Relaxed surfaces of IrSn6Ga23O48 (P1)

Miller indices refer to the conventional cell with roughly a = 7.6 Å, b = 9.3 Å, c = 19.2 Å, alpha = 90.0°, beta = 116.1°, gamma = 52.6°. A slab's termination, or an adsorbate's site, needn't be the most stable one. Unless it was free, the lattice is the bulk crystal's, which may come from another functional.

A (10-2) slab (46 Ga, 2 Ir, 96 O and 12 Sn atoms), relaxed in r2SCAN with the first 60 atoms held:
156
Lattice="9.2873 0 0 -0.0058 16.1273 0 0 0 26.7637" pbc="T T F"
Ga 3.077 3.618 11.303
Ga 6.21 3.618 11.299
Ga 9.284 3.651 11.271
O 7.728 5.047 11.335
O 1.56 5.053 11.333
Ga 4.651 11.717 11.304
Ga 7.724 11.699 11.301
Ga 1.538 11.754 11.313
O 4.637 5.061 11.399
O -0.001 13.149 11.377
O 6.184 13.15 11.382
O 3.084 13.155 11.377
O 0 0.065 11.625
O 3.092 0.074 11.627
O 6.192 0.073 11.628
O 1.552 8.133 11.575
O 4.631 8.116 11.56
O 7.739 8.167 11.588
Ga 7.696 6.563 12.441
Ga 1.575 6.541 12.47
Ga 4.647 6.585 12.548
Ga 3.088 14.592 12.566
Ga 6.185 14.591 12.565
Ga 9.281 14.586 12.566
O 3.095 3.44 13.229
O 6.188 3.443 13.228
O -0.001 3.47 13.22
O 7.743 11.556 13.25
O 1.541 11.565 13.251
O 4.628 11.561 13.251
O 9.276 6.433 13.406
O 3.09 6.408 13.498
O 6.199 6.41 13.497
O 1.541 14.528 13.543
O 4.636 14.529 13.539
O 7.733 14.527 13.54
Ga 1.546 3.319 14.188
Ga 7.738 3.325 14.187
Ga 4.642 3.355 14.208
Ga 0.003 11.432 14.237
Ga 3.08 11.441 14.236
Ga 6.185 11.458 14.206
O 9.281 9.831 15.148
O 1.544 1.768 15.162
O 4.641 1.78 15.16
O 7.74 1.774 15.162
O 3.09 9.85 15.152
O 6.186 9.868 15.152
O 1.553 4.793 15.365
O 4.643 4.828 15.369
O 7.728 4.803 15.365
Ga 6.145 6.245 15.438
Sn 0.002 6.251 15.438
Ga 3.135 6.265 15.444
O 3.093 12.918 15.4
O 6.186 12.912 15.396
O 9.275 12.915 15.397
Ga 1.54 14.293 15.486
Ga 4.634 14.295 15.481
Ga 7.734 14.296 15.481
O 1.547 2.919 7.146
O 7.745 2.908 7.139
O 3.099 11.037 7.208
O 6.182 11.098 7.19
O 9.269 11.059 7.201
O 4.646 3.145 7.273
Ga 3.078 2.745 7.996
Ga 6.215 2.745 7.992
Ga 0.001 2.757 7.985
Ga 1.537 10.883 8.008
Ga 4.653 10.853 8.032
Ga 7.717 10.864 8.029
O 0 1.212 9.111
O 3.1 1.204 9.104
O 6.187 1.207 9.105
O 1.537 9.303 9.105
O 4.657 9.265 9.1
O 7.714 9.301 9.107
O 3.029 4.246 9.312
O -0.002 4.268 9.286
O 6.271 4.25 9.306
O 1.542 12.368 9.325
O 4.635 12.364 9.335
O 7.734 12.368 9.335
Sn 4.644 5.586 9.374
O 3.003 6.799 9.411
Ga 1.489 5.585 9.485
Ga 7.784 5.599 9.49
O 6.266 6.811 9.46
O 9.282 6.779 9.479
Ga 3.091 13.64 9.519
Ga 6.186 13.633 9.519
Ga 9.278 13.64 9.519
O 1.542 14.844 9.498
O 4.64 14.844 9.505
O 7.73 14.844 9.502
Sn 1.544 0.619 10.31
Sn 4.644 0.62 10.317
Sn 7.742 0.618 10.311
Ir 6.189 8.714 10.307
Sn 3.103 8.774 10.299
Sn 9.256 8.751 10.29
O 4.644 2.544 11.049
O 1.537 2.521 11.084
O 7.748 2.518 11.086
O 0.006 10.627 11.102
O 3.084 10.638 11.104
O 6.184 10.598 11.089
O 1.614 7.407 15.609
O 4.648 7.378 15.623
O 7.662 7.399 15.608
O -0.006 15.43 15.685
O 3.087 15.431 15.681
O 6.184 15.43 15.677
Ir 1.551 9.295 16.42
Sn 4.615 9.284 16.445
Sn -0.001 1.174 16.478
Sn 3.097 1.174 16.473
Sn 6.187 1.174 16.469
Sn 7.748 9.314 16.457
Ga 4.639 4.323 17.241
O 1.537 11.19 17.249
O -0.001 3.126 17.254
O 3.103 3.117 17.26
O 6.18 3.12 17.258
Ga 1.57 4.286 17.261
Ga 7.716 4.283 17.259
O 4.647 11.206 17.281
O 7.729 11.213 17.296
Ga 3.079 12.348 17.253
Ga 0.007 12.363 17.256
Ga 6.181 12.396 17.262
O 3.084 5.607 17.392
O 6.2 5.61 17.397
O 9.28 5.596 17.447
O 4.635 13.687 17.444
O 7.733 13.69 17.443
O 1.542 13.68 17.451
O 0.005 8.642 17.584
O 3.08 8.697 17.626
O 6.187 8.683 17.62
O 1.548 0.626 17.673
O 4.643 0.622 17.67
O 7.734 0.63 17.671
Ga 3.079 7.144 18.698
Ga 6.186 7.12 18.718
Ga 0.008 7.166 18.766
Ga 1.542 15.151 18.765
Ga 4.635 15.151 18.762
Ga 7.732 15.154 18.761
O 4.63 6.888 19.508
O 7.733 6.93 19.546
O 1.554 6.883 19.554
O 3.089 15.012 19.595
O 6.184 14.997 19.589
O 9.279 15.014 19.591
